Relaxed point defects in Cd15Ca2Al2Si6O32 (P-1)

Each is one defect in a periodic cell, named by the atoms that it adds and removes. Nearby atoms may have rearranged, and its site needn't be the most stable one. Unless it was free, the lattice is the bulk crystal's, which may come from another functional.

One Cd vacancy (Al4Ca4Cd29O64Si12, net moment 1.8 μB), relaxed in r2SCAN:
113
Lattice="6.3127 -0.1585 -8.0452 -0.2106 -11.1507 0.0003 -4.4596 -11.4683 -16.0901" pbc="T T T"
Cd 0.215 -17.199 -22.133
O -0.247 -20.891 -21.218
Cd 1.61 -14.026 -21.107
Si 1.405 -10.458 -20.882
O -0.474 -15.39 -20.78
O 1.012 -11.986 -20.367
Cd -1.276 -11.57 -20.123
O 0.592 -17.621 -19.941
O 2.028 -9.696 -19.561
Si 0.172 -16.088 -19.443
O 1.615 -15.335 -19.175
Cd -0.14 -19.576 -19.058
O -0.645 -10.462 -18.276
O -0.824 -16.079 -18.146
Cd 1.383 -11.49 -18.123
Cd -1.232 -13.967 -17.251
Ca 2.7 -14.601 -17.18
O -3.414 -20.677 -17.122
O 0.843 -18.863 -17.085
Al -1.686 -10.41 -16.883
Si 2.299 -18.143 -16.809
O 0.781 -13.309 -16.8
O -3.694 -15.167 -16.659
O 1.915 -16.597 -16.324
O -2.046 -12.049 -16.259
Cd -0.305 -17.038 -16.084
Cd -3.923 -12.908 -16.122
O 1.882 -10.92 -15.97
O -2.557 -17.417 -15.943
O 3.129 -7.679 -15.453
Si -2.962 -15.907 -15.384
O -1.022 -9.647 -15.414
Al 1.352 -12.518 -15.326
O -1.51 -15.166 -15.154
O 2.977 -13.237 -15.131
Ca -3.041 -19.402 -14.977
Cd 1.117 -9.024 -15.029
O 0.169 -18.078 -14.05
O -3.939 -15.994 -14.078
Cd -1.73 -11.391 -14.106
O -3.866 -10.291 -14.098
Cd 2.525 -5.885 -14.112
O 0.285 -12.493 -13.959
Cd 3.818 -13.87 -13.159
Cd -0.503 -14.513 -13.148
O 2.13 -9.61 -13.075
O -2.234 -18.78 -12.95
O 1.628 -15.245 -12.786
Si 3.558 -10.371 -12.773
Si -0.777 -18.043 -12.72
O -2.499 -13.196 -12.719
O -1.194 -16.496 -12.262
O 3.141 -11.895 -12.256
Cd 0.849 -11.411 -12.078
Cd -3.453 -16.967 -12.046
O -1.443 -10.926 -11.9
O 2.892 -6.325 -11.893
Si -1.861 -12.451 -11.382
O 4.197 -9.626 -11.436
O 0.07 -7.577 -11.369
Si 2.475 -4.778 -11.436
O 3.932 -4.041 -11.206
O -0.432 -13.212 -11.081
Cd -2.12 -8.952 -10.997
Cd 2.201 -8.309 -11.008
O 1.413 -10.328 -10.197
O -2.873 -12.42 -10.121
Cd 3.428 -11.43 -10.05
O 5.637 -6.828 -10.078
O 1.529 -4.744 -10.105
O -2.984 -17.989 -10.035
Cd -0.617 -5.785 -10.044
Ca 4.74 -3.42 -9.179
Cd 0.581 -13.797 -9.126
O -1.279 -9.585 -9.025
O 3.208 -7.656 -9.002
Al 0.346 -10.304 -8.829
Si 4.66 -6.914 -8.772
O -1.431 -15.142 -8.703
O 2.72 -13.175 -8.741
O -0.184 -11.901 -8.185
O 4.256 -5.405 -8.213
Cd -2.307 -11.332 -8.055
Cd 2.003 -5.784 -8.072
Cd 5.621 -9.913 -8.034
O 3.745 -10.773 -7.897
O -0.217 -6.224 -7.831
O 5.392 -7.654 -7.497
O 0.916 -9.513 -7.355
Al 3.384 -12.412 -7.273
Si -0.601 -4.678 -7.347
O 0.855 -3.958 -7.071
Ca -1.002 -8.22 -6.975
O 5.112 -2.145 -7.034
Cd 2.93 -8.855 -6.905
O -1.631 -4.673 -6.076
Cd 0.315 -11.331 -6.033
O -1.742 -10.242 -5.99
O 2.522 -6.742 -6.01
O 2.343 -12.359 -5.88
Cd 1.838 -3.245 -5.098
O 0.083 -7.486 -4.981
Si 1.526 -6.733 -4.713
O -0.331 -13.125 -4.595
O 1.106 -5.201 -4.215
Cd -1.162 -5.696 -4.064
O 0.686 -10.835 -3.789
O 2.172 -7.431 -3.376
Si 0.293 -12.363 -3.274
Cd 0.089 -8.796 -3.049
O 1.945 -1.931 -2.938
O -0.748 -12.372 -2.013
Cd 1.483 -5.623 -2.023
